Relaxed structures: GaP/Al0.375Ga0.625P on Al0.375Ga0.625P(001)

Each layer is strained to the substrate's lattice, and an alloy is one quasirandom cell.

A superlattice of the two layers (Al9Ga39P48), relaxed in r2SCAN:
96
Lattice="7.7018 0 0 0 7.7018 0 0 0 32.6213" pbc="T T T"
Ga 0 3.852 0.672
Ga 3.851 3.852 0.674
Ga 0 7.7 0.671
Ga 3.851 7.7 0.672
P 1.925 3.853 2.03
P 5.777 3.853 2.03
P 1.925 7.7 2.029
P 5.777 7.7 2.029
Ga 1.925 1.925 3.386
Ga 5.776 1.925 3.386
Ga 1.925 5.776 3.388
Ga 5.777 5.776 3.388
P 0 1.925 4.743
P 3.851 1.925 4.743
P 0 5.776 4.745
P 3.851 5.776 4.745
Ga 0 0 6.101
Ga 3.851 0 6.101
Ga 0 3.851 6.101
Ga 3.851 3.851 6.101
P 1.925 0 7.458
P 5.776 0 7.458
P 1.925 3.851 7.458
P 5.776 3.851 7.458
Ga 1.925 1.925 8.815
Ga 5.776 1.925 8.815
Ga 1.925 5.776 8.815
Ga 5.776 5.776 8.815
P 0 1.925 10.171
P 3.851 1.925 10.171
P 0 5.776 10.172
P 3.851 5.777 10.171
Ga 0 0 11.528
Ga 3.851 0 11.528
Ga 0 3.851 11.528
Ga 3.851 3.851 11.526
P 1.926 0.001 12.885
P 5.776 0.001 12.885
P 1.927 3.85 12.883
P 5.775 3.85 12.883
Ga 1.926 1.927 14.242
Ga 5.776 1.927 14.242
Ga 1.926 5.775 14.239
Ga 5.776 5.775 14.239
P 0 1.925 15.602
P 3.851 1.926 15.601
P 0 5.777 15.597
P 3.851 5.776 15.597
Ga 0 3.855 16.957
Ga 3.851 3.855 16.957
Al 0 7.698 16.96
Ga 3.851 7.699 16.958
P 1.927 0 18.321
P 5.775 0 18.321
P 1.926 3.849 18.318
P 5.776 3.849 18.318
Al 1.928 1.926 19.683
Al 5.774 1.926 19.683
Ga 1.928 5.773 19.679
Ga 5.774 5.773 19.679
P 0 1.925 21.044
P 3.851 1.927 21.047
P 0 5.777 21.044
P 3.851 5.777 21.046
Al 0 -0.001 22.409
Al 3.851 0.001 22.411
Al 0 3.851 22.405
Ga 3.851 3.854 22.41
P 1.925 3.852 23.768
P 5.776 3.852 23.768
P 1.925 7.701 23.771
P 5.776 7.701 23.771
Ga 1.927 1.928 25.132
Ga 5.774 1.928 25.132
Ga 1.927 5.774 25.133
Ga 5.774 5.774 25.133
P 0 1.926 26.492
P 3.851 1.926 26.494
P 0 5.776 26.489
P 3.851 5.776 26.491
Ga 0 3.854 27.849
Ga 3.851 3.854 27.851
Al 0 7.699 27.851
Ga 3.851 7.699 27.851
P 1.925 0 29.213
P 5.777 0 29.213
P 1.925 3.85 29.213
P 5.776 3.85 29.213
Al 1.927 1.925 30.576
Al 5.775 1.925 30.576
Ga 1.927 5.774 30.572
Ga 5.775 5.774 30.572
P 0 1.925 31.932
P 3.851 1.927 31.935
P 0 5.776 31.932
P 3.851 5.775 31.934
